Relaxed point defects in Ag2In2Se3S (C2)

Each is one defect in a periodic cell, named by the atoms that it adds and removes. Nearby atoms may have rearranged, and its site needn't be the most stable one. Unless it was free, the lattice is the bulk crystal's, which may come from another functional.

Ni in place of one In atom (Ag12In11NiS6Se18, charge -1, atomic moments summing to 1.8 μB), relaxed in r2SCAN+rVV10:
48
Lattice="-6.5161 -9.1972 0.0304 6.5161 -9.1972 -0.0304 -5.4501 0 10.6156" pbc="T T T"
Se 0.11 -14.016 0.224
Ag -1.827 -12.38 0.857
Ag -1.934 -6.167 0.894
Ag 4.61 -9.195 1.011
Se 2.568 -10.818 1.286
Se 2.527 -4.666 1.259
Se -4.044 -7.594 1.36
Ni 0.567 -15.553 2.03
In 0.603 -9.272 1.977
In 0.604 -3.096 1.991
S -1.324 -16.581 2.634
S -1.39 -10.606 2.633
S -1.343 -4.484 2.674
In -3.359 -15.38 3.304
In -3.345 -9.171 3.26
In -3.412 -3.223 3.31
Se -5.349 -4.828 3.808
Se -5.26 -10.778 4.024
Se 1.233 -7.764 4.001
Ag -7.365 -9.206 4.274
Ag -0.726 -12.346 4.353
Ag -0.78 -6.145 4.479
Se -2.741 -13.835 5.307
Se -2.757 -7.709 5.34
Se -2.722 -1.625 5.269
Ag -4.783 -6.082 6.051
Ag -4.698 -12.272 6.178
Ag 1.859 -9.243 6.169
Se -0.194 -10.849 6.538
Se -6.735 -7.801 6.561
Se -0.17 -4.712 6.672
In -2.113 -15.395 7.287
In -2.109 -9.266 7.307
In -2.114 -3.124 7.305
S -4.1 -4.511 7.915
S -4.084 -16.76 7.965
S -4.077 -10.647 8.004
In -6.063 -9.261 8.603
In -6.051 -3.118 8.613
In -6.014 -15.369 8.769
Se -1.432 -7.807 9.347
Se -7.98 -4.688 9.332
Se -7.985 -10.833 9.37
Ag -3.446 -6.169 9.701
Ag -3.587 -12.365 9.802
Ag -9.937 -9.127 9.878
Se -5.431 -7.718 10.592
Se -5.437 -1.552 10.601

Ni in place of one In atom (Ag12In11NiS6Se18, charge +1, atomic moments summing to 1.7 μB), loosely relaxed in r2SCAN+rVV10:
48
Lattice="-6.5161 -9.1972 0.0304 6.5161 -9.1972 -0.0304 -5.4501 0 10.6156" pbc="T T T"
Se 0.067 -13.976 0.213
Ag -1.873 -12.292 0.795
Ag -2.053 -6.216 0.847
Ag 4.607 -9.169 0.935
Se 2.571 -4.677 1.241
Se 2.587 -10.801 1.301
Se -4.193 -7.585 1.43
Ni 0.547 -15.387 2.011
In 0.597 -9.261 1.988
In 0.586 -3.171 1.984
S -1.158 -16.633 2.581
S -1.389 -10.623 2.648
S -1.353 -4.586 2.666
In -3.236 -15.398 3.256
In -3.359 -9.211 3.297
In -3.346 -3.223 3.303
Se -5.35 -4.806 3.828
Se -5.308 -10.798 3.996
Se 1.312 -7.737 3.973
Ag -0.705 -12.298 4.427
Ag -7.357 -9.166 4.367
Ag -0.72 -6.15 4.548
Se -2.721 -13.845 5.28
Se -2.745 -7.71 5.333
Se -2.731 -1.631 5.275
Ag -4.782 -6.092 6.043
Ag -4.702 -12.254 6.096
Ag 1.869 -9.193 6.133
Se -0.155 -10.822 6.561
Se -6.725 -7.792 6.57
Se -0.14 -4.703 6.695
In -2.135 -15.394 7.273
In -2.136 -9.3 7.295
In -2.126 -3.145 7.301
S -4.113 -4.544 7.891
S -4.08 -16.789 8.002
S -4.088 -10.701 7.994
In -6.041 -9.279 8.611
In -6.047 -3.136 8.619
In -6.031 -15.412 8.756
Se -1.48 -7.809 9.339
Se -8.002 -4.697 9.327
Se -8.019 -10.805 9.351
Ag -3.469 -6.144 9.728
Ag -3.547 -12.337 9.856
Ag -9.957 -9.109 9.937
Se -5.479 -7.712 10.605
Se -5.428 -1.588 10.613

Ni in place of one In atom (Ag12In11NiS6Se18, charge +3, atomic moments summing to 1.7 μB), loosely relaxed in r2SCAN+rVV10:
48
Lattice="-6.5161 -9.1972 0.0304 6.5161 -9.1972 -0.0304 -5.4501 0 10.6156" pbc="T T T"
Se -0.026 -7.701 0.001
Se 0.014 -1.572 0.007
Se 0.06 -14.011 0.212
Ag -1.845 -12.297 0.786
Ag -2.045 -6.224 0.828
Ag 4.607 -9.139 0.943
Se 2.605 -4.672 1.226
Se 2.598 -10.807 1.292
Se -4.208 -7.549 1.396
Ni 0.553 -15.388 2.018
In 0.615 -9.26 2
In 0.606 -3.164 1.979
S -1.143 -16.618 2.592
S -1.371 -10.635 2.654
S -1.328 -4.614 2.654
In -3.242 -15.395 3.26
In -3.329 -9.182 3.302
In -3.313 -3.238 3.292
Se -5.352 -4.832 3.825
Se -5.294 -10.766 3.986
Se 1.322 -7.734 3.992
Ag -7.343 -9.153 4.378
Ag -0.711 -12.312 4.453
Ag -0.714 -6.161 4.546
Se -2.726 -13.825 5.277
Se -2.741 -7.688 5.349
Se -2.723 -1.632 5.264
Ag -4.781 -6.084 6.04
Ag -4.715 -12.244 6.069
Ag 1.883 -9.212 6.124
Se -0.144 -10.822 6.564
Se -6.73 -7.775 6.564
Se -0.14 -4.698 6.685
In -2.156 -15.394 7.274
In -2.147 -9.317 7.304
In -2.136 -3.144 7.304
S -4.122 -4.557 7.899
S -4.09 -16.808 7.996
S -4.107 -10.723 7.994
In -6.048 -9.265 8.61
In -6.056 -3.144 8.631
In -6.053 -15.442 8.72
Se -8.047 -4.688 9.337
Se -8.015 -10.806 9.368
Se -1.506 -7.812 9.356
Ag -3.488 -6.14 9.74
Ag -3.592 -12.343 9.874
Ag -9.975 -9.119 9.927

Ni in place of one In atom (Ag12In11NiS6Se18, charge -3), loosely relaxed in r2SCAN+rVV10:
48
Lattice="-6.5161 -9.1972 0.0304 6.5161 -9.1972 -0.0304 -5.4501 0 10.6156" pbc="T T T"
Se -0.061 -7.659 0.017
Se 0.129 -13.949 0.196
Ag -1.844 -12.408 0.946
Ag -2.121 -6.203 0.995
Ag 4.562 -9.214 1.131
Se 2.527 -10.837 1.253
Se 2.528 -4.706 1.316
Se -4.251 -7.618 1.374
Ni 0.59 -15.368 1.968
In 0.594 -9.27 1.962
In 0.596 -3.108 2.002
S -1.091 -16.555 2.546
S -1.434 -4.403 2.641
S -1.373 -10.613 2.674
In -3.374 -9.161 3.209
In -3.177 -15.492 3.301
In -3.508 -3.137 3.411
Se -5.318 -4.88 3.822
Se 1.263 -7.765 3.976
Se -5.236 -10.827 4.059
Ag -7.327 -9.193 4.199
Ag -0.69 -12.401 4.331
Ag -0.789 -6.174 4.296
Se -2.748 -13.835 5.316
Se -2.776 -7.67 5.306
Se -2.699 -1.513 5.326
Ag -4.805 -6.038 6.111
Ag 1.773 -9.219 6.181
Ag -4.744 -12.329 6.257
Se -0.244 -10.858 6.557
Se -6.748 -7.796 6.571
Se -0.257 -4.753 6.558
In -2.136 -15.394 7.295
In -2.095 -9.171 7.29
In -2.12 -3.102 7.289
S -4.087 -10.557 7.942
S -4.104 -16.747 7.986
S -4.092 -4.479 7.988
In -6.081 -9.223 8.634
In -6.081 -3.111 8.641
In -6.024 -15.271 8.754
Se -7.955 -10.865 9.383
Se -1.396 -7.801 9.372
Se -8.006 -4.703 9.36
Ag -3.633 -12.331 9.662
Ag -3.431 -6.192 9.744
Ag -9.901 -9.164 9.887
Se -5.464 -1.546 10.612

Ni in place of one In atom (Ag12In11NiS6Se18, charge -2, atomic moments summing to 1 μB), relaxed in r2SCAN+rVV10:
48
Lattice="-6.5161 -9.1972 0.0304 6.5161 -9.1972 -0.0304 -5.4501 0 10.6156" pbc="T T T"
Se 0.097 -13.893 0.149
Ag -1.862 -12.329 0.872
Ag -2.028 -6.208 0.941
Ag 4.635 -9.211 1.061
Se 2.571 -10.812 1.257
Se 2.551 -4.687 1.264
Se -4.148 -7.589 1.43
Ni 0.498 -15.418 1.943
In 0.609 -9.279 1.977
In 0.618 -3.122 2
S -1.185 -16.641 2.678
S -1.369 -10.619 2.67
S -1.366 -4.468 2.653
In -3.358 -9.196 3.243
In -3.245 -15.454 3.263
In -3.437 -3.2 3.312
Se -5.332 -4.837 3.791
Se 1.265 -7.759 3.98
Se -5.232 -10.837 4.053
Ag -7.351 -9.278 4.313
Ag -0.698 -12.371 4.374
Ag -0.772 -6.164 4.411
Se -2.733 -13.866 5.292
Se -2.746 -7.703 5.317
Se -2.745 -1.628 5.294
Ag -4.768 -6.076 6.029
Ag -4.686 -12.33 6.226
Ag 1.831 -9.227 6.167
Se -0.202 -10.855 6.559
Se -6.727 -7.788 6.566
Se -0.202 -4.735 6.628
In -2.124 -15.404 7.288
In -2.083 -9.214 7.3
In -2.122 -3.136 7.311
S -4.105 -4.526 7.931
S -4.098 -16.755 7.979
S -4.072 -10.589 7.95
In -6.067 -9.244 8.608
In -6.06 -3.136 8.629
In -6.017 -15.327 8.768
Se -7.995 -4.705 9.345
Se -8.007 -10.804 9.352
Se -1.41 -7.801 9.372
Ag -3.583 -12.318 9.704
Ag -3.456 -6.194 9.715
Ag -9.928 -9.094 9.935
Se -5.469 -7.705 10.614
Se -5.426 -1.574 10.607

Ni in place of one In atom (Ag12In11NiS6Se18, atomic moments summing to 2.5 μB), loosely relaxed in r2SCAN+rVV10:
48
Lattice="-6.5161 -9.1972 0.0304 6.5161 -9.1972 -0.0304 -5.4501 0 10.6156" pbc="T T T"
Se 0.017 -1.583 0
Se 0.075 -13.981 0.181
Ag -1.869 -12.322 0.821
Ag -2.049 -6.213 0.874
Ag 4.613 -9.188 0.984
Se 2.557 -4.684 1.247
Se 2.575 -10.809 1.293
Se -4.187 -7.604 1.415
Ni 0.564 -15.382 2.003
In 0.602 -9.26 1.982
In 0.595 -3.153 1.989
S -1.165 -16.608 2.595
S -1.384 -10.609 2.645
S -1.36 -4.543 2.659
In -3.238 -15.391 3.265
In -3.354 -9.199 3.29
In -3.371 -3.21 3.312
Se -5.335 -4.81 3.847
Se -5.277 -10.809 4.009
Se 1.316 -7.743 3.968
Ag -7.342 -9.196 4.331
Ag -0.724 -12.321 4.407
Ag -0.728 -6.161 4.497
Se -2.731 -13.845 5.293
Se -2.739 -7.709 5.332
Se -2.731 -1.615 5.272
Ag -4.705 -12.272 6.141
Ag 1.848 -9.208 6.144
Ag -4.776 -6.102 6.07
Se -0.177 -10.835 6.561
Se -6.732 -7.801 6.571
Se -0.171 -4.71 6.667
In -2.127 -15.397 7.28
In -2.128 -9.281 7.301
In -2.129 -3.127 7.298
S -4.104 -4.524 7.916
S -4.085 -16.773 7.985
S -4.091 -10.665 7.996
In -6.056 -9.262 8.615
In -6.049 -3.127 8.623
In -6.038 -15.397 8.734
Se -1.455 -7.821 9.347
Se -7.991 -4.7 9.329
Se -8.006 -10.816 9.357
Ag -3.458 -6.174 9.718
Ag -3.547 -12.342 9.821
Ag -9.957 -9.124 9.908
Se -5.481 -7.704 10.61

Ni in place of one In atom (Ag12In11NiS6Se18, charge +2, atomic moments summing to 2.5 μB), loosely relaxed in r2SCAN+rVV10:
48
Lattice="-6.5161 -9.1972 0.0304 6.5161 -9.1972 -0.0304 -5.4501 0 10.6156" pbc="T T T"
Se 0.082 -13.987 0.215
Ag -1.847 -12.301 0.782
Ag 4.618 -9.147 0.931
Ag -2.06 -6.213 0.855
Se 2.597 -4.667 1.24
Se 2.586 -10.784 1.294
Se -4.201 -7.585 1.412
Ni 0.558 -15.376 2.023
In 0.6 -9.247 1.995
In 0.593 -3.159 1.979
S -1.143 -16.632 2.593
S -1.381 -10.624 2.648
S -1.351 -4.584 2.659
In -3.225 -15.401 3.261
In -3.351 -9.206 3.292
In -3.336 -3.201 3.301
Se 1.161 -13.987 3.798
Se -5.304 -10.787 3.999
Se 1.31 -7.717 3.977
Ag -0.717 -12.29 4.45
Ag -7.351 -9.16 4.385
Ag -0.712 -6.129 4.546
Se -2.731 -13.827 5.278
Se -2.737 -7.687 5.32
Se -2.728 -1.622 5.281
Ag -4.766 -6.083 6.03
Ag -4.707 -12.242 6.1
Ag 1.865 -9.192 6.112
Se -0.158 -10.811 6.567
Se -6.727 -7.764 6.566
Se -0.144 -4.69 6.697
In -2.156 -15.389 7.273
In -2.14 -9.279 7.294
In -2.14 -3.138 7.313
S -4.129 -4.547 7.897
S -4.089 -16.8 7.993
S -4.095 -10.68 7.987
In -6.05 -9.252 8.605
In -6.072 -3.143 8.623
In -6.034 -15.421 8.738
Se -8.049 -4.691 9.336
Se -8.013 -10.795 9.362
Se -1.498 -7.79 9.353
Ag -3.488 -6.128 9.751
Ag -3.578 -12.305 9.857
Ag -9.972 -9.116 9.927
Se -5.487 -7.689 10.614
Se -5.434 -1.583 10.609
